Relaxed crystal structures

LiAlO2 (Fmm2), relaxed in r2SCAN:
{"group": "Fmm2", "cell": {"a": 8.355, "b": 8.674, "c": 5.553}, "sites": [["Al", "8d", 0.1502, 0, 0.159], ["Li", "8c", 0, 0.161, 0.8183], ["O", "8c", 0, 0.1463, 0.1848], ["O", "8d", 0.1853, 0, 0.8447]]}

BeAl2O4 (R32), relaxed in r2SCAN:
{"group": "R32", "cell": {"a": 4.82, "c": 14.33}, "sites": [["Be", "3b", 0, 0, 0.5], ["Al", "6c", 0, 0, 0.1173], ["O", "3a", 0, 0, 0], ["O", "9e", 0.3195, 0, 0.5]]}

Al2SiO5 (Imm2), relaxed in r2SCAN:
{"group": "Imm2", "cell": {"a": 5.675, "b": 5.119, "c": 7.88}, "sites": [["Al", "4c", 0.2348, 0, 0.9336], ["Si", "2b", 0, 0.5, 0.1049], ["O", "4d", 0, 0.2384, -0.0184], ["O", "2b", 0, 0.5, 0.5326], ["O", "4c", 0.2663, 0, 0.7154]]}

AlBO3 (Imm2), relaxed in r2SCAN:
{"group": "Imm2", "cell": {"a": 3.062, "b": 5.215, "c": 7.923}, "sites": [["Al", "2a", 0, 0, 0], ["B", "2b", 0, 0.5, 0.8085], ["O", "2b", 0, 0.5, 0.6233], ["O", "4d", 0, 0.2717, 0.8818]]}

MgAl2O4 (R32), relaxed in r2SCAN:
{"group": "R32", "cell": {"a": 5.212, "c": 14}, "sites": [["Mg", "3b", 0, 0, 0.5], ["Al", "6c", 0, 0, 0.121], ["O", "3a", 0, 0, 0], ["O", "9e", 0.3646, 0, 0.5]]}
